Relaxed structures: CuAu(101) on C-ended W2C(110) (ζ-Fe2N structure)

The metal film is strained to fit the substrate, and the learned potential PET-MAD placed it. DFT then relaxed the substrate's upper half and the film's two nearest planes, with the rest of the film rigid.

The substrate's slab alone (36 C and 72 W atoms), relaxed in r2SCAN+rVV10:
108
Lattice="7.6788 -5.1952 0 7.6788 10.3903 0 0 0 29.8604" pbc="T T F"
C 7.039 -3.735 5.5
C 3.2 1.137 5.502
C 10.879 1.137 5.502
C 7.039 1.46 5.5
C 10.879 6.332 5.502
C 7.039 6.655 5.5
W 9.094 -3.071 5.757
W 5.256 0.473 5.756
W 9.094 2.124 5.757
W 5.256 5.668 5.756
W 12.934 5.668 5.756
W 9.094 7.319 5.757
W 6.268 -2.126 6.526
W 2.428 -0.471 6.526
W 10.107 -0.471 6.526
W 6.268 3.07 6.526
W 10.107 4.724 6.526
W 6.268 8.265 6.526
W 7.689 -4.768 7.279
W 7.689 0.428 7.279
W 3.85 2.17 7.279
W 11.529 2.17 7.279
W 7.689 5.623 7.279
W 11.529 7.365 7.279
W 8.781 -2.272 8.242
W 4.942 -0.327 8.243
W 8.781 2.923 8.242
W 4.942 4.869 8.243
W 12.62 4.869 8.243
W 8.781 8.118 8.242
C 3.019 -1.313 8.284
C 6.859 -1.285 8.284
C 3.019 3.883 8.284
C 6.859 3.91 8.284
C 10.698 3.883 8.284
C 6.859 9.105 8.284
W 6.082 -3.032 9.182
W 2.243 0.434 9.183
W 9.921 0.434 9.183
W 6.082 2.163 9.182
W 9.921 5.629 9.183
W 6.082 7.358 9.182
W 3.537 -2.176 10.085
W 7.377 -0.422 10.085
W 3.537 3.019 10.085
W 11.216 3.019 10.085
W 7.377 4.774 10.085
W 7.377 9.969 10.085
C 6.631 -3.898 11.03
W 8.543 -3.04 11.024
W 4.703 0.443 11.025
C 2.792 1.301 11.031
C 6.631 1.297 11.03
C 10.47 1.301 11.031
W 8.543 2.155 11.024
W 4.703 5.638 11.025
W 12.382 5.638 11.025
C 6.631 6.492 11.03
C 10.47 6.496 11.031
W 8.543 7.35 11.024
W 5.871 -2.19 12.015
C 3.964 -1.269 11.957
C 7.805 -1.329 11.958
W 2.03 -0.405 12.017
W 9.709 -0.405 12.017
W 5.871 3.005 12.015
W 13.55 3.005 12.015
C 3.964 3.926 11.957
C 7.805 3.866 11.958
C 11.643 3.926 11.957
W 9.709 4.79 12.017
C 7.805 9.061 11.958
W 7.098 -4.775 12.894
W 7.098 0.42 12.894
W 3.263 2.179 12.895
W 10.941 2.179 12.895
W 7.098 5.616 12.894
W 10.941 7.374 12.895
W 8.217 -2.227 13.842
W 4.378 -0.371 13.842
W 8.217 2.968 13.842
W 4.378 4.824 13.842
W 12.057 4.824 13.842
W 8.217 8.163 13.842
W 5.568 -3.061 14.611
W 1.728 0.464 14.611
W 9.407 0.464 14.611
W 5.568 2.134 14.611
W 9.407 5.659 14.611
W 5.568 7.329 14.611
C 7.484 -3.904 14.903
C 3.646 1.307 14.904
C 7.484 1.291 14.903
C 11.325 1.307 14.904
C 7.484 6.486 14.903
C 11.325 6.502 14.904
W 3.032 -2.019 15.45
W 6.872 -0.579 15.449
W 3.032 3.176 15.45
W 10.71 3.176 15.45
W 6.872 4.617 15.449
W 14.551 4.617 15.449
C 4.973 -1.384 15.751
C 8.812 -1.213 15.752
C 4.973 3.811 15.751
C 12.652 3.811 15.751
C 8.812 3.982 15.752
C 8.812 9.177 15.752

The strained film alone (36 Au and 36 Cu atoms), relaxed in r2SCAN+rVV10:
72
Lattice="7.6788 -5.1952 0 7.6788 10.3903 0 0 0 29.8604" pbc="T T F"
Au 6.88 -3.659 18.083
Cu 5.194 -1.64 18.122
Au 7.734 -0.772 18.083
Cu 0.928 -0.486 18.122
Cu 10.314 0.092 18.122
Au 3.468 0.382 18.083
Cu 6.048 1.246 18.122
Au 8.587 2.114 18.083
Cu 1.782 2.401 18.122
Cu 11.167 2.978 18.122
Au 4.321 3.268 18.083
Au 13.706 3.846 18.083
Cu 6.901 4.132 18.122
Au 9.44 5 18.083
Cu 12.02 5.864 18.122
Au 5.174 6.155 18.083
Cu 7.754 7.019 18.122
Au 10.293 7.886 18.083
Cu 7.123 -2.161 20.237
Cu 2.857 -1.007 20.237
Cu 7.977 0.725 20.237
Cu 3.711 1.88 20.237
Cu 13.096 2.457 20.237
Cu 8.83 3.611 20.237
Cu 4.564 4.766 20.237
Cu 13.949 5.343 20.237
Cu 9.683 6.497 20.237
Au 4.568 -3.027 20.279
Au 9.687 -1.295 20.279
Au 5.421 -0.141 20.279
Au 1.155 1.014 20.279
Au 10.54 1.591 20.279
Au 6.274 2.745 20.279
Au 11.393 4.477 20.279
Au 7.127 5.632 20.279
Au 7.98 8.518 20.279
Au 6.573 -3.568 22.41
Cu 9.133 -2.702 22.41
Cu 4.867 -1.547 22.41
Au 7.426 -0.681 22.41
Cu 0.6 -0.393 22.41
Cu 9.986 0.184 22.41
Au 3.16 0.473 22.41
Cu 5.72 1.339 22.41
Au 8.279 2.205 22.41
Cu 10.839 3.071 22.41
Au 4.013 3.359 22.41
Au 13.399 3.937 22.41
Cu 6.573 4.225 22.41
Au 9.133 5.091 22.41
Cu 11.692 5.957 22.41
Au 4.867 6.246 22.41
Cu 7.426 7.111 22.41
Au 9.986 7.977 22.41
Au 8.251 -4.022 24.626
Cu 6.545 -2.001 24.626
Au 9.104 -1.136 24.626
Cu 2.279 -0.847 24.626
Au 4.839 0.019 24.626
Cu 7.398 0.885 24.626
Au 9.958 1.751 24.626
Cu 3.132 2.039 24.626
Cu 12.517 2.616 24.626
Au 5.692 2.905 24.626
Cu 8.251 3.771 24.626
Au 10.811 4.637 24.626
Cu 3.985 4.925 24.626
Cu 13.371 5.503 24.626
Au 6.545 5.791 24.626
Cu 9.104 6.657 24.626
Au 11.664 7.523 24.626
Au 7.398 8.678 24.626
